Relaxed surfaces of Pt3Al (I4/mcm)

Miller indices refer to the conventional cell with roughly a = 5.5 Å, c = 7.9 Å. A slab's termination, or an adsorbate's site, needn't be the most stable one. Unless it was free, the lattice is the bulk crystal's, which may come from another functional.

A (101) slab with H added as an adsorbate (4 Al, 1 H and 12 Pt atoms), relaxed in RPBE with the first 8 atoms held:
17
Lattice="5.5394 0 0 -2.7697 4.8675 0 0 0 21.4275" pbc="T T F"
Pt 3.914 2.518 5.956
Pt 0.016 4.762 6.113
Al 2.695 4.78 6.09
Pt 1.125 2.227 6.158
Pt 4.342 0.946 8.21
Al -0.003 3.247 8.277
Pt 2.728 3.245 8.322
Pt 1.563 0.703 8.493
Pt 1.199 4.174 10.46
Pt 0.031 1.635 10.597
Al 2.744 1.629 10.698
Pt -1.572 3.929 10.691
Al -0.021 0.062 12.794
Pt 1.526 2.632 12.825
Pt 2.639 0.067 12.87
Pt -1.255 2.327 12.969
H 2.756 1.66 13.86

A (101) slab with H added as an adsorbate (4 Al, 1 H and 12 Pt atoms), relaxed in RPBE with the first 8 atoms held:
17
Lattice="5.5394 0 0 -2.7697 4.8675 0 0 0 21.4275" pbc="T T F"
Pt 3.914 2.518 5.956
Pt 0.016 4.762 6.113
Al 2.695 4.78 6.09
Pt 1.125 2.227 6.158
Pt 4.342 0.946 8.21
Al -0.003 3.247 8.277
Pt 2.728 3.245 8.322
Pt 1.563 0.703 8.493
Pt 1.135 4.187 10.434
Pt -0.028 1.642 10.599
Al 2.696 1.628 10.67
Pt -1.65 3.912 10.739
Al -0.016 0.112 12.835
Pt 2.609 0.124 12.822
Pt 1.554 2.678 12.762
Pt -1.244 2.319 13.068
H 4.133 2.046 14.615

A (101) slab with OH added as an adsorbate (4 Al, 1 H, 1 O and 12 Pt atoms), relaxed in RPBE with the first 8 atoms held:
18
Lattice="5.5394 0 0 -2.7697 4.8675 0 0 0 21.4275" pbc="T T F"
Pt 3.914 2.518 5.956
Pt 0.016 4.762 6.113
Al 2.695 4.78 6.09
Pt 1.125 2.227 6.158
Pt 4.342 0.946 8.21
Al -0.003 3.247 8.277
Pt 2.728 3.245 8.322
Pt 1.563 0.703 8.493
Pt 1.187 4.146 10.377
Al 2.846 1.624 10.536
Pt 0.004 1.64 10.614
Pt -1.629 4.003 10.845
Pt 1.833 2.585 12.64
Pt 3.06 0.131 12.748
Pt -0.916 2.393 13.011
Al 0.31 0.151 13.194
O -2.074 4.448 14.831
H 2.765 4.122 15.417

A (101) slab (4 Al and 12 Pt atoms), relaxed in RPBE with the first 8 atoms held:
16
Lattice="5.5394 0 0 -2.7697 4.8675 0 0 0 21.4275" pbc="T T F"
Pt 3.914 2.518 5.956
Pt 0.016 4.762 6.113
Al 2.695 4.78 6.09
Pt 1.125 2.227 6.158
Pt 4.342 0.946 8.21
Al -0.003 3.247 8.277
Pt 2.728 3.245 8.322
Pt 1.563 0.703 8.493
Pt 1.191 4.169 10.43
Pt 0.036 1.626 10.604
Al 2.765 1.622 10.648
Pt -1.588 3.922 10.726
Al 0.067 0.092 12.838
Pt 2.743 0.111 12.814
Pt 1.647 2.652 12.765
Pt -1.137 2.341 12.979
